Relaxed structures: Fm-3m LiF(100) on Fm-3m SrSe(100)

5 cells of LiF(100) on 2 of SrSe(100), with [031] along [001]; the film is strained by −0.3% and −0.3% in the plane and +0.4% along its normal. The learned potential PET-MAD placed the film on the substrate, for up to three pairs of terminations. DFT then relaxed up to 6 Å on each side of the interface, with the rest of the substrate held and the rest of the film rigid, and the same atoms of each slab alone.

The interface (45 F, 45 Li, 12 Se and 12 Sr atoms), relaxed in r2SCAN+rVV10:
114
Lattice="4.4203 4.4203 0 -4.4203 4.4203 0 0 0 48" pbc="T T F"
Se 0.001 0.004 6.728
Se 0.001 4.425 6.728
Sr -2.209 2.214 6.809
Sr 2.212 2.214 6.809
Sr 0.005 0.005 9.847
Sr 0.005 4.425 9.847
Se -2.21 2.214 9.872
Se 2.211 2.214 9.872
Se 0 0 12.983
Sr -2.21 2.21 12.983
Sr 2.21 2.21 12.983
Se 0 4.42 12.983
Sr 0 0 16.109
Se -2.21 2.21 16.109
Se 2.21 2.21 16.109
Sr 0 4.42 16.109
Sr -2.209 2.215 19.225
Sr 2.195 2.207 19.227
Se -0.003 4.431 19.226
Se 4.408 4.412 19.226
Se -2.193 2.228 22.329
Se 2.166 2.198 22.335
Sr 4.365 4.395 22.32
Sr 0.028 4.45 22.32
F 3.581 4.056 24.99
F 0.746 4.84 24.982
Li 2.578 5.864 25.027
Li 1.752 3.036 25.062
F -0.046 2.241 25.302
Li -0.051 6.657 25.306
F -2.729 3.155 25.413
F -1.79 5.745 25.428
Li -0.982 3.974 25.454
Li -3.537 4.93 25.456
Li -0.054 2.238 27.276
Li -2.706 3.095 27.323
F 1.732 3.154 27.273
F -0.907 4.005 27.345
Li 3.464 4.021 27.311
F -3.612 4.895 27.346
Li 0.859 4.881 27.311
F 2.59 5.749 27.276
Li -1.813 5.805 27.329
F -0.048 6.66 27.297
F -0.05 2.24 29.31
F -2.701 3.12 29.31
Li 1.712 3.127 29.313
Li -0.931 4.006 29.313
F 3.481 4.005 29.314
Li -3.591 4.894 29.312
F 0.838 4.896 29.314
F -1.819 5.783 29.31
Li 2.606 5.775 29.312
Li -0.051 6.661 29.315
Li -0.051 2.241 31.31
Li -2.703 3.125 31.31
F 1.717 3.125 31.31
F -0.935 4.009 31.31
Li 3.485 4.009 31.31
F -3.587 4.893 31.31
Li 0.833 4.893 31.31
Li -1.819 5.777 31.31
F 2.601 5.777 31.31
F -0.051 6.661 31.31
F -0.051 2.241 33.302
F -2.703 3.125 33.302
Li 1.717 3.125 33.302
Li -0.935 4.009 33.302
F 3.485 4.009 33.302
Li -3.587 4.893 33.302
F 0.833 4.893 33.302
F -1.819 5.777 33.302
Li 2.601 5.777 33.302
Li -0.051 6.661 33.302
Li -0.051 2.241 35.294
Li -2.703 3.125 35.294
F 1.717 3.125 35.294
F -0.935 4.009 35.294
Li 3.485 4.009 35.294
F -3.587 4.893 35.294
Li 0.833 4.893 35.294
Li -1.819 5.777 35.294
F 2.601 5.777 35.294
F -0.051 6.661 35.294
F -0.051 2.241 37.286
F -2.703 3.125 37.286
Li 1.717 3.125 37.286
Li -0.935 4.009 37.286
F 3.485 4.009 37.286
Li -3.587 4.893 37.286
F 0.833 4.893 37.286
F -1.819 5.777 37.286
Li 2.601 5.777 37.286
Li -0.051 6.661 37.286
Li -0.047 2.242 39.29
Li -2.699 3.127 39.29
F 1.719 3.125 39.28
F -0.933 4.009 39.28
Li 3.489 4.011 39.29
F -3.585 4.893 39.28
Li 0.837 4.895 39.29
Li -1.815 5.779 39.29
F 2.603 5.777 39.28
F -0.049 6.661 39.28
Li 1.718 3.124 41.228
Li -0.934 4.008 41.228
Li -3.586 4.893 41.228
Li 2.602 5.777 41.228
Li -0.05 6.661 41.228
F -0.047 2.241 41.31
F -2.699 3.125 41.31
F 3.489 4.009 41.31
F 0.837 4.894 41.31
F -1.815 5.778 41.31

The strained slab of Fm-3m LiF(100) alone (45 F and 45 Li atoms), relaxed in r2SCAN+rVV10:
90
Lattice="4.4203 4.4203 0 -4.4203 4.4203 0 0 0 30.24" pbc="T T F"
F -0.054 2.242 7.126
F -2.706 3.126 7.126
F 3.482 4.01 7.126
F 0.83 4.894 7.126
F -1.822 5.778 7.126
Li 1.713 3.125 7.185
Li -0.939 4.009 7.185
Li -3.591 4.893 7.185
Li 2.597 5.777 7.185
Li -0.055 6.661 7.185
Li -0.056 2.241 9.131
Li -2.708 3.125 9.131
F 1.714 3.126 9.145
F -0.938 4.01 9.145
Li 3.481 4.009 9.131
F -3.59 4.894 9.145
Li 0.829 4.893 9.131
Li -1.824 5.777 9.131
F 2.598 5.778 9.145
F -0.054 6.662 9.145
F -0.055 2.242 11.133
F -2.707 3.126 11.133
Li 1.712 3.126 11.135
Li -0.94 4.01 11.135
F 3.481 4.01 11.133
Li -3.593 4.894 11.135
F 0.829 4.894 11.133
F -1.823 5.778 11.133
Li 2.596 5.778 11.135
Li -0.057 6.662 11.135
Li -0.056 2.242 13.129
Li -2.708 3.126 13.129
F 1.712 3.126 13.129
F -0.94 4.01 13.129
Li 3.48 4.01 13.129
F -3.592 4.894 13.129
Li 0.828 4.894 13.129
Li -1.824 5.779 13.129
F 2.596 5.778 13.129
F -0.056 6.663 13.129
F -0.056 2.242 15.122
F -2.708 3.126 15.122
Li 1.712 3.126 15.122
Li -0.94 4.01 15.122
F 3.48 4.01 15.122
Li -3.592 4.894 15.122
F 0.828 4.894 15.122
F -1.824 5.779 15.122
Li 2.596 5.778 15.122
Li -0.056 6.663 15.122
Li -0.056 2.242 17.114
Li -2.708 3.126 17.114
F 1.712 3.126 17.114
F -0.94 4.01 17.114
Li 3.48 4.01 17.114
F -3.592 4.894 17.114
Li 0.828 4.894 17.114
Li -1.824 5.779 17.114
F 2.596 5.778 17.114
F -0.056 6.663 17.114
F -0.056 2.242 19.106
F -2.708 3.126 19.106
Li 1.712 3.126 19.106
Li -0.94 4.01 19.106
F 3.48 4.01 19.106
Li -3.592 4.894 19.106
F 0.828 4.894 19.106
F -1.824 5.779 19.106
Li 2.596 5.778 19.106
Li -0.056 6.663 19.106
Li -0.052 2.244 21.11
Li -2.704 3.128 21.11
F 1.714 3.126 21.099
F -0.938 4.01 21.099
Li 3.484 4.012 21.11
F -3.59 4.894 21.099
Li 0.832 4.896 21.11
Li -1.82 5.78 21.11
F 2.598 5.778 21.099
F -0.054 6.663 21.099
Li 1.714 3.126 23.048
Li -0.939 4.01 23.048
Li -3.591 4.894 23.048
Li 2.597 5.778 23.048
Li -0.055 6.662 23.048
F -0.052 2.243 23.13
F -2.704 3.127 23.13
F 3.484 4.011 23.13
F 0.832 4.895 23.13
F -1.82 5.779 23.13
